Relaxed structures: Pn-3m SiC2N4(110) on P-43m Cu3TaSe4(110)

2 cells of SiC2N4(110) on 3 of Cu3TaSe4(110), with [1-10] along [1-11]; the film is strained by +3.7% and +3.7% in the plane and −5.4% along its normal. The learned potential PET-MAD placed the film on the substrate, for up to three pairs of terminations. DFT then relaxed up to 6 Å on each side of the interface, with the rest of the substrate held and the rest of the film rigid, and the same atoms of each slab alone.

The interface (32 C, 45 Cu, 64 N, 60 Se, 16 Si and 15 Ta atoms), relaxed in r2SCAN+rVV10:
232
Lattice="5.6194 7.947 0 -11.2388 7.947 0 0 0 50.4" pbc="T T F"
Se -1.333 4.203 7.103
Se -6.952 12.15 7.103
Se -1.333 12.15 7.103
Cu -8.183 6.09 7.599
Cu -2.563 6.09 7.599
Cu 3.056 6.09 7.599
Se 1.407 2.013 9.052
Cu -5.61 3.996 9.12
Ta -2.805 3.965 9.068
Cu 0.009 3.996 9.12
Se -4.212 9.96 9.052
Se 1.407 9.96 9.052
Ta -8.425 11.912 9.068
Cu -5.61 11.943 9.12
Ta -2.805 11.912 9.068
Se -4.231 6.023 9.215
Se 1.389 6.023 9.215
Se -4.231 13.97 9.215
Se -1.415 3.929 11.084
Cu -8.383 5.931 11.141
Cu -2.764 5.931 11.141
Cu 2.856 5.931 11.141
Se -7.018 7.948 11.092
Se -1.398 7.948 11.092
Se 4.221 7.948 11.092
Cu -8.491 9.909 11.072
Cu -2.872 9.909 11.072
Cu 2.747 9.909 11.072
Se -7.035 11.876 11.084
Se -1.415 11.876 11.084
Cu 0 0 13.087
Se 1.397 1.998 13.087
Se -4.222 5.949 13.087
Se 1.397 5.949 13.087
Ta -8.429 7.947 13.087
Cu -5.619 7.947 13.087
Ta -2.81 7.947 13.087
Cu 0 7.947 13.087
Ta 2.81 7.947 13.087
Se -4.222 9.945 13.087
Se 1.397 9.945 13.087
Se -4.222 13.896 13.087
Cu -2.81 1.987 15.074
Se -1.397 3.974 15.063
Cu -8.429 5.96 15.074
Cu -2.81 5.96 15.074
Cu 2.81 5.96 15.074
Se -7.017 7.947 15.085
Se -1.397 7.947 15.085
Se 4.222 7.947 15.085
Cu -8.429 9.934 15.074
Cu -2.81 9.934 15.074
Se -7.017 11.921 15.063
Se -1.397 11.921 15.063
Se 1.397 1.976 17.061
Cu -5.619 3.973 17.061
Ta -2.81 3.974 17.061
Cu 0 3.974 17.061
Ta 2.81 3.974 17.061
Se -4.222 5.971 17.061
Se 1.397 5.971 17.061
Se -4.222 9.923 17.061
Se 1.397 9.923 17.061
Cu -5.619 11.921 17.061
Ta -2.81 11.921 17.061
Se -4.222 13.918 17.061
Cu -2.81 1.987 19.048
Cu -8.429 5.96 19.048
Cu -2.81 5.96 19.048
Cu 2.81 5.96 19.048
Se -7.017 7.947 19.037
Se -1.397 7.947 19.037
Se 4.222 7.947 19.037
Cu -8.429 9.934 19.048
Cu -2.81 9.934 19.048
Se -1.397 3.974 19.058
Se -7.017 11.921 19.058
Se -1.397 11.921 19.058
Cu 0 0 21.034
Se 1.397 1.998 21.034
Se -4.222 5.949 21.034
Se 1.397 5.949 21.034
Ta -8.429 7.947 21.034
Cu -5.619 7.947 21.034
Ta -2.81 7.947 21.034
Cu 0 7.947 21.034
Ta 2.81 7.947 21.034
Se -4.222 9.945 21.034
Se 1.397 9.945 21.034
Se -4.222 13.896 21.034
Cu -2.69 5.895 22.89
Cu -2.798 1.993 23.029
Se -1.3 3.935 23.02
Cu -8.357 5.931 22.979
Cu 2.812 5.976 23.017
Se -7.024 7.988 23.029
Se -1.409 7.957 23.035
Se 4.235 7.957 23.025
Se -1.449 11.828 22.982
Cu -2.929 9.904 23.084
Cu -8.488 9.981 23.11
Se -7.053 11.96 23.098
Se -4.375 5.916 24.6
Cu -0.001 11.811 24.918
Ta -2.808 4.057 24.962
Se 1.397 6.102 24.975
Ta -2.784 11.93 25.045
Cu -5.545 12.099 24.951
Se -4.055 14.065 24.983
Cu 0.01 4.118 25.087
Se -4.292 10.033 25.096
Se 1.52 9.958 25.062
Se 1.492 2.183 25.195
Ta 2.866 4.131 25.15
Cu -7.784 6.221 26.422
Cu -3.179 6.166 26.569
Cu 2.712 6.44 26.863
Se -1.506 4.547 26.974
Se -1.325 11.979 26.959
Se -6.741 12.668 27.03
N -6.67 7.631 27.083
C -5.542 7.468 27.395
N -4.315 7.301 27.723
N -0.82 1.076 27.907
N 2.475 8.259 27.864
C 3.65 8.662 27.904
N -0.285 8.444 28.551
N -9.425 9.573 28.75
N 1.387 10.757 28.756
Si 1.24 9.095 28.865
C -1.284 7.93 29.021
C -4.075 3.963 29.098
C -8.397 10.086 29.109
Si -6.086 11.61 29.088
Si 0.335 0.967 29.189
Si -3.855 6.806 29.28
N -3.912 5.104 29.448
N -4.611 10.819 29.373
N -2.264 7.405 29.492
N -7.363 10.595 29.476
N -5.081 15.236 29.589
C -5.569 14.148 29.75
N -6.028 13.049 29.986
C -3.813 10.686 30.293
N -0.293 1.793 30.518
N -4.923 7.442 30.455
N 1.675 8.674 30.466
C -0.984 2.728 30.85
C -6.069 7.552 30.825
C 2.159 7.63 30.845
N -1.663 3.663 31.195
N 2.635 6.578 31.2
N -7.219 7.677 31.203
N -2.993 10.536 31.163
N -4.071 3.734 32.613
Si -2.424 4.222 32.598
N -2.486 5.92 32.603
Si 3.406 6.043 32.602
C -2.318 7.118 32.603
N -9.69 7.707 32.613
Si -8.043 8.196 32.598
N -2.155 8.317 32.598
N -8.105 9.894 32.603
Si -2.213 10.016 32.602
N -0.573 10.515 32.607
C -7.937 11.092 32.603
C 0.487 11.097 32.61
N -7.774 12.29 32.598
N -6.192 14.489 32.607
C -5.132 15.07 32.61
N -1.512 3.638 33.899
N 2.514 6.619 33.917
N -7.131 7.611 33.899
N -3.105 10.593 33.917
C -0.901 3.141 34.812
C -6.521 7.115 34.812
C 1.892 7.121 34.816
C -3.727 11.095 34.816
N -0.286 2.657 35.727
N -5.906 6.631 35.727
N 1.265 7.623 35.712
N -4.354 11.597 35.712
Si 0.597 2.069 37.044
N -4.965 4.343 37.04
Si -5.023 6.043 37.044
N -3.383 6.542 37.049
Si 0.386 8.196 37.04
N -10.584 8.317 37.04
N 0.324 9.894 37.045
N -9.002 10.515 37.049
C 0.492 11.092 37.045
Si -5.234 12.169 37.04
N -5.295 13.867 37.045
C -5.128 15.065 37.045
C -2.323 7.123 37.052
N -1.261 7.707 37.055
C -7.942 11.097 37.052
N -6.88 11.681 37.055
N 1.298 7.611 38.341
N -4.322 11.585 38.341
N -0.295 2.646 38.359
N -5.915 6.619 38.359
C 2.004 6.745 38.791
C -3.615 10.719 38.791
C -0.977 3.384 38.987
C -6.596 7.357 38.987
N 2.742 5.889 39.229
N -2.878 9.862 39.229
N -1.615 4.199 39.659
N -7.234 8.172 39.659
Si -3.153 4.212 40.283
Si -8.773 8.185 40.283
N 1.601 10.782 40.333
N -4.019 14.755 40.333
C 0.469 10.313 40.54
C -5.151 14.286 40.54
N -0.56 9.756 40.677
N -6.18 13.729 40.677
Si 3.355 5.506 40.771
N -2.458 7.753 40.845
Si -2.264 9.479 40.771
N -8.078 11.727 40.845
C -2.997 6.711 40.894
C -8.617 10.685 40.894
N -3.631 5.629 40.972
N -9.25 9.602 40.972
N 2.721 6.359 41.994
N -2.898 10.333 41.994
C 1.641 6.718 42.579
C -3.978 10.691 42.579
N 0.668 7.066 43.175
N -4.951 11.04 43.175

The strained slab of Pn-3m SiC2N4(110) alone (32 C, 64 N and 16 Si atoms), relaxed in r2SCAN+rVV10:
112
Lattice="5.6194 7.947 0 -11.2388 7.947 0 0 0 30.24" pbc="T T F"
N -1.286 1.136 7.799
N -4.941 7.872 7.821
N 1.907 8.97 7.762
C 3.12 9.026 7.811
N -5.665 10.19 7.837
C -5.302 9.031 7.86
N -4.447 5.261 8.658
N -0.702 8.542 8.656
N -9.911 9.44 8.709
N -6.212 12.777 8.726
C -4.722 4.122 8.948
C -1.689 7.93 8.983
Si 0.779 9.266 9.015
C -8.923 10.057 9.025
C -5.955 13.918 9.024
Si -0.181 0.829 9.068
Si -4.29 6.891 9.061
Si -6.331 11.136 9.096
N 0.592 10.932 9.219
N -2.664 7.288 9.296
N -7.945 10.697 9.328
N -5.673 15.056 9.308
N 1.393 8.584 10.45
N -0.783 1.564 10.481
N -5.167 7.193 10.49
N -5.44 10.823 10.515
C -1.316 2.577 10.873
C -6.292 7.409 10.879
C 1.951 7.593 10.86
C -4.301 10.671 10.894
N -1.844 3.593 11.268
N 2.506 6.599 11.272
N -7.42 7.614 11.27
N -3.16 10.527 11.276
N -4.225 3.704 12.691
Si -2.578 4.193 12.675
N -2.64 5.891 12.68
Si 3.252 6.013 12.679
C -2.472 7.089 12.681
N -9.844 7.678 12.691
Si -8.198 8.166 12.675
N -2.309 8.287 12.676
N -8.259 9.864 12.68
Si -2.368 9.987 12.679
N -0.728 10.486 12.685
C -8.092 11.062 12.681
C 0.333 11.067 12.687
N -7.929 12.261 12.676
N -6.347 14.459 12.685
C -5.287 15.041 12.687
N -1.667 3.608 13.977
N 2.36 6.59 13.995
N -7.286 7.582 13.977
N -3.26 10.563 13.995
C -1.056 3.112 14.889
C -6.675 7.085 14.889
C 1.738 7.091 14.894
C -3.882 11.065 14.894
N -0.441 2.628 15.804
N -6.06 6.601 15.804
N 1.11 7.594 15.79
N -4.509 11.567 15.79
Si 0.442 2.04 17.121
N -5.119 4.314 17.118
Si -5.177 6.013 17.121
N -3.537 6.512 17.127
C -2.477 7.094 17.129
N -1.415 7.678 17.133
Si 0.231 8.166 17.117
N -10.739 8.287 17.118
N 0.169 9.864 17.122
N -9.157 10.486 17.127
C -8.097 11.067 17.129
C 0.337 11.062 17.123
N -7.035 11.651 17.133
Si -5.388 12.14 17.117
N -5.45 13.838 17.122
C -5.282 15.036 17.123
N -0.45 2.616 18.437
N -6.069 6.59 18.437
N 1.143 7.582 18.419
N -4.476 11.555 18.419
C 1.85 6.716 18.868
C -3.769 10.689 18.868
C -1.131 3.354 19.065
C -6.751 7.328 19.065
N 2.587 5.859 19.307
N -3.032 9.833 19.307
N -1.769 4.169 19.736
N -7.389 8.143 19.736
Si -3.308 4.182 20.361
Si -8.927 8.155 20.361
N 1.446 10.752 20.41
N -4.173 14.726 20.41
C 0.314 10.283 20.618
C -5.305 14.257 20.618
Si 3.201 5.476 20.849
Si -2.419 9.45 20.849
N -0.715 9.726 20.755
N -6.334 13.7 20.755
N -2.613 7.724 20.923
N -8.232 11.698 20.923
N -3.785 5.599 21.049
C -3.152 6.682 20.972
N -9.404 9.573 21.049
C -8.771 10.655 20.972
N 2.567 6.33 22.072
N -3.053 10.303 22.072
C 1.486 6.689 22.656
C -4.133 10.662 22.656
N 0.514 7.037 23.253
N -5.106 11.01 23.253
